Relaxed structures: I-4 BAsO4(100) on I4/mmm Ca4P2O(001)

2 cells of BAsO4(100) on 3 of Ca4P2O(001), with [010] along [010]; the film is strained by +0.8% and −1.2% in the plane and +0.6% along its normal. The learned potential PET-MAD placed the film on the substrate, for up to three pairs of terminations. DFT then relaxed up to 6 Å on each side of the interface, with the rest of the substrate held and the rest of the film rigid, and the same atoms of each slab alone.

The interface (18 As, 18 B, 36 Ca, 81 O and 18 P atoms), relaxed in r2SCAN+rVV10:
171
Lattice="4.4829 0 0 0 13.4488 0 0 0 57.6" pbc="T T F"
Ca 0.003 0.005 7.247
Ca 0.003 4.488 7.247
Ca 0.003 8.971 7.247
P 2.236 2.239 7.696
P 2.236 6.722 7.696
P 2.236 11.205 7.696
O 4.482 4.481 9.716
O 4.482 8.964 9.716
O 4.482 13.447 9.716
Ca 2.239 -0.001 9.757
Ca 4.48 2.241 9.76
Ca 2.239 4.482 9.757
Ca 4.48 6.724 9.76
Ca 2.239 8.965 9.757
Ca 4.48 11.207 9.76
P 2.241 2.241 11.817
P 2.241 6.724 11.817
P 2.241 11.207 11.817
Ca 0 0 12.376
Ca 0 4.483 12.376
Ca 0 8.966 12.376
Ca 2.241 2.241 14.68
Ca 2.241 6.724 14.68
Ca 2.241 11.207 14.68
P 0 0 15.239
P 0 4.483 15.239
P 0 8.966 15.239
Ca 2.241 0 17.28
Ca 0 2.241 17.28
O 2.241 2.241 17.28
Ca 2.241 4.483 17.28
Ca 0 6.724 17.28
O 2.241 6.724 17.28
Ca 2.241 8.966 17.28
Ca 0 11.207 17.28
O 2.241 11.207 17.28
P 0 0 19.321
P 0 4.483 19.321
P 0 8.966 19.321
Ca 2.241 2.241 19.88
Ca 2.241 6.724 19.88
Ca 2.241 11.207 19.88
Ca 0 0 22.184
Ca 0 4.483 22.184
Ca 0 8.966 22.184
P 2.241 2.241 22.743
P 2.241 6.724 22.743
P 2.241 11.207 22.743
Ca 0.006 11.206 24.742
O 0.007 0.005 24.803
Ca 2.249 0.015 24.758
Ca 0.007 2.261 24.805
O 0.01 4.488 24.813
Ca 2.251 4.503 24.847
Ca 2.242 8.949 24.829
O 0.001 8.979 24.814
Ca 0.006 6.73 24.887
P 2.249 2.199 26.837
P 2.259 11.258 26.788
P 2.253 6.737 26.905
Ca 0.013 13.409 27.238
Ca 4.452 9.145 27.422
Ca 0.041 4.44 27.495
O 0.223 10.131 29.639
O 0.248 3.883 29.815
O 2.306 1.992 30.432
O 2.358 8.591 30.501
As 0.914 2.902 30.908
As 0.913 9.442 30.928
B 3.069 1.337 31.364
B 3.1 7.922 31.432
O 4.386 1.61 31.576
O 4.412 8.184 31.697
O 2.469 0.32 32.091
O 2.458 6.932 32.154
O 1.617 3.566 32.332
O 1.574 10.293 32.269
O 4.419 5.178 32.63
O 4.372 11.91 32.566
B 0.927 4.353 33.331
B 0.894 11.092 33.27
As 3.167 12.801 33.337
As 3.189 6.02 33.406
O 1.899 11.906 33.995
O 1.933 5.132 34.091
O 0.18 3.576 34.331
O 0.182 10.316 34.307
O 3.888 0.246 34.575
O 3.898 6.971 34.598
O 2.151 1.821 34.85
O 2.149 8.548 34.847
B 3.15 1.036 35.581
As 0.911 2.707 35.583
B 3.148 7.765 35.587
As 0.906 9.444 35.569
O 4.144 1.835 36.305
O 4.144 8.56 36.305
O 2.419 0.229 36.561
O 2.419 6.953 36.561
O 1.644 3.595 36.817
O 1.644 10.32 36.817
O 4.401 5.196 37.077
O 4.401 11.921 37.077
B 0.911 4.395 37.809
As 3.152 6.075 37.809
B 0.911 11.119 37.809
As 3.152 12.799 37.809
O 1.902 5.198 38.542
O 1.902 11.922 38.542
O 0.178 3.591 38.798
O 0.178 10.316 38.798
O 3.886 0.233 39.054
O 3.886 6.958 39.054
O 2.159 1.834 39.314
O 2.159 8.559 39.314
B 3.152 1.033 40.046
As 0.91 2.713 40.046
B 3.152 7.757 40.046
As 0.91 9.437 40.046
O 4.144 1.835 40.779
O 4.144 8.56 40.779
O 2.419 0.229 41.035
O 2.419 6.953 41.035
O 1.644 3.595 41.291
O 1.644 10.32 41.291
O 4.401 5.196 41.551
O 4.401 11.921 41.551
B 0.911 4.395 42.283
As 3.152 6.075 42.283
B 0.911 11.119 42.283
As 3.152 12.799 42.283
O 1.902 5.198 43.016
O 1.902 11.922 43.016
O 0.178 3.591 43.272
O 0.178 10.316 43.272
O 3.886 0.233 43.528
O 3.886 6.958 43.528
O 2.159 1.834 43.788
O 2.159 8.559 43.788
B 3.152 1.033 44.52
As 0.91 2.713 44.52
B 3.152 7.757 44.52
As 0.91 9.437 44.52
O 4.155 1.82 45.247
O 4.155 8.544 45.247
O 2.417 0.248 45.522
O 2.417 6.973 45.522
O 1.629 3.61 45.756
O 1.629 10.334 45.756
O 4.366 5.165 46.072
O 4.366 11.89 46.072
B 0.895 4.36 46.791
As 3.115 6.059 46.753
B 0.895 11.084 46.791
As 3.115 12.783 46.753
O 1.89 5.185 47.497
O 1.89 11.909 47.497
O 0.23 3.531 47.767
O 0.23 10.255 47.767
O 3.837 0.273 47.988
O 3.837 6.998 47.988
O 1.961 1.605 48.513
O 1.961 8.329 48.513
B 3.266 1.299 48.73
B 3.266 8.023 48.73
As 0.944 2.887 49.197
As 0.944 9.611 49.197
O 4.055 1.921 49.66
O 4.055 8.646 49.66
O 1.606 3.831 50.301
O 1.606 10.555 50.301

The strained slab of I-4 BAsO4(100) alone (18 As, 18 B and 72 O atoms), relaxed in r2SCAN+rVV10:
108
Lattice="4.4829 0 0 0 13.4488 0 0 0 33.6" pbc="T T F"
O 0.223 3.825 6.555
O 0.223 10.549 6.554
O 2.277 1.973 7.209
O 2.278 8.698 7.208
As 0.888 2.903 7.67
As 0.888 9.627 7.67
B 3.058 1.34 8.134
B 3.058 8.064 8.133
O 4.364 1.625 8.379
O 4.363 8.349 8.378
O 2.467 0.309 8.864
O 2.468 7.032 8.864
O 1.597 3.573 9.096
O 1.596 10.297 9.096
O 4.412 5.226 9.354
O 4.412 11.952 9.353
B 0.929 4.402 10.058
As 3.189 6.098 10.097
B 0.928 11.127 10.057
As 3.189 12.823 10.097
O 1.937 5.213 10.785
O 1.936 11.939 10.784
O 0.191 3.654 11.102
O 0.191 10.379 11.102
O 3.893 0.291 11.322
O 3.894 7.014 11.322
O 2.154 1.86 11.602
O 2.154 8.584 11.604
B 3.158 1.073 12.327
As 0.916 2.751 12.326
B 3.159 7.797 12.327
As 0.916 9.476 12.326
O 4.157 1.867 13.055
O 4.157 8.591 13.055
O 2.432 0.261 13.31
O 2.432 6.985 13.31
O 1.657 3.627 13.566
O 1.657 10.352 13.566
O 4.414 5.228 13.827
O 4.414 11.953 13.827
B 0.924 4.427 14.559
As 3.165 6.107 14.558
B 0.924 11.151 14.559
As 3.165 12.831 14.558
O 1.915 5.229 15.292
O 1.915 11.954 15.292
O 0.191 3.623 15.547
O 0.191 10.347 15.547
O 3.898 0.265 15.803
O 3.898 6.989 15.803
O 2.172 1.866 16.064
O 2.172 8.59 16.064
B 3.165 1.065 16.796
As 0.923 2.744 16.795
B 3.165 7.789 16.796
As 0.923 9.469 16.795
O 4.157 1.867 17.529
O 4.157 8.591 17.529
O 2.432 0.261 17.784
O 2.432 6.985 17.784
O 1.657 3.627 18.04
O 1.657 10.352 18.04
O 4.414 5.228 18.301
O 4.414 11.953 18.301
B 0.924 4.427 19.033
As 3.165 6.107 19.032
B 0.924 11.151 19.033
As 3.165 12.831 19.032
O 1.915 5.229 19.766
O 1.915 11.954 19.766
O 0.191 3.623 20.021
O 0.191 10.347 20.021
O 3.898 0.265 20.277
O 3.898 6.989 20.277
O 2.172 1.866 20.538
O 2.172 8.59 20.538
B 3.165 1.065 21.27
As 0.923 2.744 21.269
B 3.165 7.789 21.27
As 0.923 9.469 21.269
O 4.168 1.852 21.997
O 4.168 8.576 21.997
O 2.429 0.28 22.272
O 2.429 7.005 22.272
O 1.642 3.642 22.506
O 1.642 10.366 22.506
O 4.379 5.197 22.822
O 4.379 11.922 22.822
B 0.908 4.392 23.541
As 3.128 6.091 23.502
B 0.908 11.116 23.541
As 3.128 12.815 23.502
O 1.903 5.217 24.246
O 1.903 11.941 24.246
O 0.242 3.563 24.517
O 0.242 10.287 24.517
O 3.85 0.305 24.738
O 3.85 7.029 24.738
O 1.974 1.637 25.263
O 1.974 8.361 25.263
B 3.278 1.331 25.48
B 3.278 8.055 25.48
As 0.957 2.919 25.947
As 0.957 9.643 25.947
O 4.068 1.953 26.409
O 4.068 8.678 26.409
O 1.619 3.863 27.05
O 1.619 10.587 27.05
